Computed properties of Li3ScAs2 (P-3m1)

This crystal was modelled from Li3YAs2 (P-3m1; itself a constructed crystal) by replacing Y by Sc.

How was it computed?
Structure relaxed by r2SCAN in the program VASP. Relaxed separately: PBEsol (VASP), the machine-learned potential PET-MAD-S 1.6 and vdW-DF2 (VASP).

Computing times, on virtual CPUs of a shared Intel Xeon server
Method | k-points | One run
r2SCAN (VASP) | 10×10×5 | not given
r2SCAN (GPAW) | 10×10×5 | 2.6 min on 4 CPUs
PBEsol (VASP) | 10×10×5 | not given
vdW-DF2 (VASP) | 10×10×5 | not given
r2SCAN+rVV10 (VASP) | 10×10×5 | not given
HSE06 (VASP) | 10×10×6 | not given
PET-MAD-S 1.6 | n/a | under 1 s on 1 CPU
One run is the wall time to compute the 6-atom cell from scratch, at fixed geometry with those k-points, plus any analysis of its bands, orbitals and charges, which differs between methods. HSE06 (VASP) takes its exact exchange from every second k-point along each axis.

vdW-DF2 is the second nonlocal van der Waals functional, made for molecules. The density of states is a broadened average over interpolated bands, and can be 20% or more from the value at the Fermi level itself.

Where are the atoms?
The crystal is trigonal (P-3m1). Its primitive cell in POSCAR format:
Li3ScAs2
1.0
4.1282 0 0
-2.0641 3.5751 0
0 0 6.4807
Li As Sc
3 2 1
Direct
0 0 0
0.3333 0.6667 0.1561
0.6667 0.3333 0.8439
0.3333 0.6667 0.7402
0.6667 0.3333 0.2598
0 0 0.5

What does the calculation predict?
Formation energy (eV/atom): r2SCAN gives −1.082, PBEsol gives −0.931, PET-MAD-S 1.6 gives −1.062, vdW-DF2 gives −0.928
Volume per atom (Å³): r2SCAN gives 15.94, PBEsol gives 15.58, PET-MAD-S 1.6 gives 15.92, vdW-DF2 gives 17.06
Bulk modulus (GPa): PBEsol gives 61, PET-MAD-S 1.6 gives 58
Density of states at E_F (states/eV per atom): r2SCAN gives 0.03, PBEsol gives 0.07, vdW-DF2 gives 0.06
Shear modulus (GPa): PBEsol gives 50, PET-MAD-S 1.6 gives 47
Debye temperature from elasticity (K): PBEsol gives 473, PET-MAD-S 1.6 gives 462
Highest phonon at Γ (cm⁻¹): PBEsol gives 479, PET-MAD-S 1.6 gives 472

It has no band gap in r2SCAN, and the states at the Fermi level are mainly Sc d and As p.

What is known of its stability?
At 0 K, PBEsol finds no imaginary vibration at the zone centre.